Relaxed structures: AlAs0.375P0.625/In0.125Al0.875P on GaAs(001)

Each layer is strained to the substrate's lattice, and an alloy is one quasirandom cell.

A superlattice of the two layers (Al44As11In4P37), relaxed in r2SCAN:
96
Lattice="7.9917 0 0 0 7.9917 0 0 0 32.3804" pbc="T T T"
Al 4.025 4.023 0.719
Al 7.965 4.014 0.661
Al 4.025 7.96 0.682
Al 7.965 7.972 0.653
P 6.012 4.005 2.029
As 1.988 7.96 2.045
P 6.006 7.98 2.014
As 1.981 4.025 2.062
Al 6.002 1.994 3.332
Al 1.992 1.994 3.41
Al 6.037 5.996 3.37
Al 1.953 5.996 3.48
As 4.016 1.996 4.776
As 7.973 1.995 4.783
As 4.021 5.993 4.786
P 7.965 5.994 4.78
Al 7.982 4.043 6.141
Al 7.982 7.943 6.14
Al 4.004 3.996 6.189
Al 4.004 7.99 6.188
P 1.981 4.009 7.477
P 6.01 4.008 7.48
P 1.98 7.976 7.472
P 6.011 7.977 7.474
Al 1.945 1.993 8.772
Al 6.044 1.993 8.754
Al 1.99 5.996 8.817
Al 6 5.996 8.8
As 4.009 1.986 10.109
P 7.976 1.993 10.126
P 4.009 6.003 10.111
P 7.977 5.995 10.131
Al 4.044 4.04 11.443
Al 7.944 3.993 11.436
Al 7.945 7.991 11.449
Al 4.042 7.944 11.486
As 2.004 3.998 12.782
P 5.988 4.005 12.802
As 1.985 7.984 12.826
P 6.005 7.977 12.84
Al 5.974 2.011 14.129
Al 2.019 2.013 14.198
Al 1.962 5.971 14.204
Al 6.024 5.973 14.165
As 7.975 2.101 15.523
P 7.989 5.891 15.497
As 4.014 1.998 15.617
As 3.992 5.993 15.569
Al 3.988 4.021 17.01
Al 0.009 4.055 16.978
In 0.014 7.941 16.965
Al 3.985 7.968 17.012
P 1.991 4.008 18.348
P 6.002 4.111 18.277
P 5.906 7.885 18.358
P 2.086 7.988 18.431
Al 2.005 2.016 19.705
In 5.991 2.02 19.707
Al 2.012 5.983 19.718
Al 5.981 5.981 19.727
P 0.003 5.995 21.034
P 0.1 1.999 21.112
P 3.898 2.007 21.12
P 3.993 5.984 21.056
Al 0.017 4.011 22.382
Al 3.982 4.007 22.38
Al 0.016 7.979 22.385
Al 3.981 7.981 22.385
P 5.994 0.003 23.693
P 2.01 4.007 23.692
P 5.983 3.995 23.669
P 1.998 7.985 23.716
Al 2.013 2.014 25.005
Al 5.979 2.013 25.005
Al 2.012 5.982 24.998
Al 5.977 5.981 24.998
P 0.003 2.095 26.276
P 0.011 5.899 26.251
P 3.98 5.996 26.332
P 3.993 1.998 26.357
Al 0.022 4.011 27.667
Al 3.977 4.012 27.664
In 0.027 7.98 27.679
Al 3.974 7.978 27.671
P 5.993 4.094 28.927
P 2.003 3.995 29.037
P 5.892 7.896 29.023
P 2.105 0.004 29.132
Al 2.022 2.019 30.413
In 5.969 2.023 30.379
Al 2.019 5.975 30.399
Al 5.976 5.972 30.367
P 4.013 5.97 31.728
P 7.978 5.99 31.682
P 0.083 2.001 31.777
P 3.911 2.015 31.841
